Relaxed surfaces of ZnCdAs4 (P21/c)

Miller indices refer to the conventional cell with roughly a = 9.6 Å, b = 7.9 Å, c = 8.2 Å, beta = 102.5°. A slab's termination, or an adsorbate's site, needn't be the most stable one. Unless it was free, the lattice is the bulk crystal's, which may come from another functional.

A (100) slab (32 As, 8 Cd and 8 Zn atoms), relaxed in r2SCAN:
48
Lattice="7.7898 0 0 0 8.2484 0 0 0 31.1327" pbc="T T F"
As 3.616 1.06 7.232
As 0.279 5.184 7.232
Cd 1.004 1.025 7.584
Cd 2.891 5.15 7.584
As 3.844 2.971 8.739
As 7.786 3.219 8.656
As 0.051 7.096 8.739
As 3.899 7.343 8.656
As 1.881 3.076 10.225
Zn 5.856 3.1 10.192
As 2.014 7.2 10.225
Zn 5.829 7.224 10.192
Zn 1.915 1.009 11.523
As 5.91 1.034 11.481
Zn 1.98 5.134 11.523
As 5.774 5.158 11.481
As 7.768 0.977 13.049
As 3.959 1.057 12.952
As 3.916 5.101 13.049
As 7.726 5.181 12.952
As 4.36 3.055 14.289
As 7.324 7.179 14.289
Cd 7.01 3.108 14.517
Cd 4.675 7.232 14.517
Cd 3.115 3.061 16.615
Cd 0.78 7.185 16.615
As 0.466 3.114 16.843
As 3.429 7.238 16.843
As 0.021 1.068 18.083
As 3.873 5.192 18.083
As 3.831 0.988 18.181
As 0.064 5.112 18.181
Zn 5.875 1.035 19.609
Zn 5.81 5.159 19.609
As 1.879 1.01 19.652
As 2.016 5.135 19.652
Zn 1.961 3.068 20.941
As 5.776 3.092 20.908
Zn 1.934 7.193 20.941
As 5.909 7.217 20.908
As 7.738 3.197 22.394
As 3.946 7.321 22.394
As 3.891 2.95 22.476
As 0.004 7.074 22.476
Cd 6.785 1.019 23.549
Cd 4.899 5.143 23.549
As 4.174 0.985 23.901
As 7.511 5.109 23.901

A (110) slab (32 As, 8 Cd and 8 Zn atoms), relaxed in r2SCAN:
48
Lattice="8.2484 0 0 -2.068 12.2274 0 0 0 24.2561" pbc="T T F"
As 3.114 11.54 7.046
As 1.17 6.408 7.324
As 4.988 6.55 7.337
Zn 3.132 2.972 7.716
Zn 7.179 3.025 7.708
As 3.244 0.573 7.763
Cd -1.048 11.43 7.798
As 7.065 0.609 7.853
As 1.044 4.086 8.046
As 5.14 4.217 7.952
Cd -1.021 7.018 8.747
As 3.05 7.117 8.707
Cd 3.061 9.738 9.02
As -1.005 9.577 9.646
As 3.09 0.598 10.224
As 7.188 0.493 10.309
As 5.209 3.999 10.432
As 0.962 4.008 10.514
As 5.156 10.317 10.694
As 1.026 10.43 10.726
As 7.199 5.322 10.882
Cd 3.097 5.638 10.902
Zn 0.997 1.585 11.047
Zn 5.149 1.585 11.1
Zn 1.048 10.284 13.209
Zn 5.144 10.284 13.157
Cd -1.053 6.231 13.354
As 3.093 6.547 13.375
As 1.018 1.439 13.53
As 5.136 1.552 13.562
As 1.083 7.861 13.742
As 5.084 7.87 13.824
As 3.105 11.376 13.947
As -1.045 11.271 14.032
As 3.05 2.292 14.61
Cd 7.232 2.131 15.236
As 7.243 4.752 15.549
Cd 3.066 4.851 15.509
As 1 7.783 16.21
As 5.153 7.652 16.304
As 3.228 11.26 16.403
Cd 3.092 0.439 16.458
Zn 3.114 8.844 16.548
Zn -1.087 8.897 16.54
As -1.199 11.296 16.493
As 5.305 5.319 16.919
As 0.875 5.461 16.932
As 7.179 0.329 17.21

A (210) slab (48 As, 12 Cd and 12 Zn atoms), relaxed in r2SCAN with the first 34 atoms held:
72
Lattice="8.2484 0 0 -2.068 18.2085 0 0 0 27.902" pbc="T T F"
Cd -1.023 9.436 11.444
Zn 5.14 3.54 11.502
Zn 1.016 3.569 11.484
As 5.181 6.021 11.693
As 0.982 6.026 11.774
As 1.062 15.274 12.096
As 5.111 15.279 12.177
Cd 3.068 11.864 12.426
Zn 1.029 17.731 12.386
Zn 5.153 17.76 12.368
As 7.189 7.05 12.619
Cd 3.101 7.446 12.648
As -1.02 11.706 12.79
As 1.032 0.16 13.509
As 5.156 0.251 13.454
As 1.057 2.587 13.771
As 5.106 2.656 13.813
As 0.987 12.048 14.131
As 5.187 11.979 14.089
As 5.137 14.384 14.448
As 1.013 14.475 14.393
As 3.065 2.93 15.112
Cd 7.192 7.189 15.254
As 3.104 7.585 15.283
Cd 7.225 2.771 15.476
Zn -1.052 15.113 15.516
Zn 3.072 15.083 15.534
As 3.113 17.565 15.725
As -1.086 17.57 15.806
As 1.062 8.609 16.128
As 5.111 8.614 16.209
Zn 1.029 11.066 16.418
Zn 5.153 11.095 16.4
Cd 3.068 5.199 16.458
As 5.194 2.778 6.952
Cd 1.03 2.289 7.644
As 3.216 3.725 8.027
As 7.109 3.718 8.14
Cd 5.151 0.696 8.592
As -1.008 18.088 8.675
Zn 3.124 6.017 8.816
Zn 7.183 6.049 8.829
As 5.148 7.101 9.449
As 1.034 6.971 9.494
As 1.098 9.396 9.689
As 5.062 9.496 9.737
As 7.338 0.377 10.041
As 2.98 0.462 10.077
As 3.079 2.909 10.349
As 7.208 2.795 10.426
As 3.059 9.575 11.128
As 3.108 14.274 11.106
Cd -1.049 13.946 11.504
Cd 3.093 0.69 16.398
As 7.185 0.362 16.796
As 7.233 5.06 16.773
As 3.084 11.841 17.476
As -1.035 11.726 17.553
As -0.935 14.173 17.825
As 2.955 14.258 17.861
As 5.231 5.139 18.165
As 0.946 5.24 18.213
As 1.011 7.664 18.408
As 5.145 7.534 18.453
Zn 3.11 8.586 19.073
Zn 7.169 8.618 19.086
As 0.984 14.756 19.227
Cd 5.142 13.94 19.31
As 3.184 10.917 19.762
As -1.171 10.91 19.875
Cd 1.015 12.346 20.258
As 5.099 11.858 20.95

A (010) slab (32 As, 8 Cd and 8 Zn atoms), relaxed in r2SCAN:
48
Lattice="8.2484 0 0 -2.068 9.4249 0 0 0 29.9161" pbc="T T F"
As 3.355 7.328 6.943
As -1.284 7.437 7.031
As 5.195 5.821 7.455
Cd 1.025 6.376 7.687
As 3.112 8.711 8.943
As -1.068 8.733 9.106
Zn 3.125 0.342 9.52
Zn 7.175 0.4 9.582
Cd 5.142 5.713 10.068
As 1.049 5.968 10.443
As -0.987 7.177 11.021
As 3.055 7.256 10.959
As 7.171 2.233 11.136
As 3.12 2.126 11.172
As 5.119 3.471 11.532
Cd 1.053 3.743 11.849
As 7.229 0.621 12.969
Zn -1.019 8.733 12.954
Zn 3.096 8.735 12.976
As 3.1 0.621 13.097
Cd 5.168 3.658 14.179
As 1.008 3.437 14.495
As 7.255 2.11 14.909
As 3.045 2.186 14.961
As 3.136 7.239 14.955
As -1.075 7.315 15.007
As 5.172 5.988 15.421
Cd 1.013 5.767 15.737
As 3.08 8.804 16.819
Zn 3.084 0.69 16.94
As -1.049 8.804 16.947
Zn 7.2 0.692 16.962
Cd 5.127 5.682 18.067
As 1.061 5.954 18.384
As 3.06 7.299 18.744
As -0.99 7.192 18.78
As 7.168 2.248 18.895
As 3.125 2.169 18.957
As 5.131 3.457 19.473
Cd 1.038 3.712 19.848
Zn -0.995 9.024 20.335
Zn 3.055 9.083 20.396
As 7.248 0.692 20.81
As 3.068 0.714 20.973
Cd 5.156 3.049 22.229
As 0.985 3.604 22.461
As 7.465 1.988 22.885
As 2.825 2.097 22.973
